Relaxed structures: In0.125Ga0.875As0.6875P0.3125/In0.5Al0.5P on GaAs(001)

Each layer is strained to the substrate's lattice, and an alloy is one quasirandom cell.

A superlattice of the two layers (Al12As18Ga21In15P30), relaxed in r2SCAN:
96
Lattice="7.9917 0 0 0 7.9917 0 0 0 33.9243" pbc="T T T"
Ga 7.971 4.015 0.695
Ga 4.023 7.987 0.723
In 7.964 7.966 0.667
Ga 4.015 4.002 0.758
As 1.978 4.015 2.123
As 5.921 0.01 2.242
As 6.012 3.992 2.176
As 2.07 7.976 2.163
Ga 1.962 2 3.533
Ga 6.028 2.016 3.629
Ga 2.005 5.994 3.563
Ga 5.985 5.982 3.596
P 0.039 1.991 4.933
As 3.955 2.005 4.955
As 0.013 6.007 4.977
As 3.981 5.996 4.992
Ga 0.023 0.065 6.345
Ga 0.067 3.937 6.306
Ga 3.971 0.019 6.392
Ga 3.925 3.988 6.354
P 6.007 0.092 7.643
As 5.994 3.909 7.626
P 1.995 3.995 7.716
P 1.981 7.99 7.733
Ga 2.006 2.004 9.035
Ga 5.981 1.966 9.065
Ga 1.967 5.982 9.073
In 6.024 6.025 9.111
As 0.007 2.072 10.424
As 3.984 1.979 10.49
P 0.113 5.907 10.514
As 3.891 6.015 10.591
Ga 0.032 4.012 11.903
Ga 3.978 3.966 11.924
In 0.038 7.971 11.942
Ga 3.959 0.035 11.99
As 5.997 3.994 13.303
As 5.919 0.011 13.432
As 2.008 3.963 13.366
As 2.075 0.035 13.516
Ga 6.017 2.039 14.799
Ga 2.039 5.955 14.79
Ga 5.96 5.962 14.761
Ga 1.983 2.044 14.892
As 7.986 5.9 16.117
P 7.963 2.093 16.167
As 4.008 5.972 16.234
As 4.035 2.018 16.263
In 7.965 0.019 17.627
Al 7.968 3.973 17.6
Al 4.021 7.978 17.644
Al 4.02 4.007 17.669
P 1.983 3.985 18.883
P 2.105 0.008 18.995
P 6.009 4.081 18.979
P 5.884 7.902 19.09
Al 5.971 5.958 20.444
In 2.038 2.034 20.488
In 5.96 2.03 20.487
In 2.025 5.957 20.468
P 7.878 5.99 21.822
P 4.116 5.874 21.921
P 0.003 1.993 21.955
P 3.999 2.103 22.07
Al 4.03 4.033 23.411
In 7.953 4.033 23.419
In 4.031 7.944 23.407
In 7.951 7.947 23.416
P 2.106 4.114 24.779
P 5.877 4 24.895
P 1.996 7.882 24.892
P 5.99 7.991 25.007
In 2.033 2.034 26.246
Al 2.029 5.963 26.239
Al 5.961 5.965 26.246
Al 5.959 2.029 26.252
P 7.99 5.875 27.494
P 7.881 2.109 27.612
P 3.997 6 27.606
P 4.11 1.99 27.721
Al 4.023 4.029 28.952
Al 7.954 4.033 28.974
Al 4.028 7.956 28.994
In 7.952 7.951 28.962
P 2.009 4.003 30.197
P 5.968 4.121 30.319
P 2.091 7.989 30.324
P 5.892 7.875 30.45
In 2.04 2.044 31.79
In 5.954 2.043 31.784
In 2.046 5.953 31.806
Al 5.951 5.952 31.829
P 7.897 5.881 33.166
P 7.99 2.105 33.251
P 4.095 5.973 33.323
P 4.002 2.015 33.382
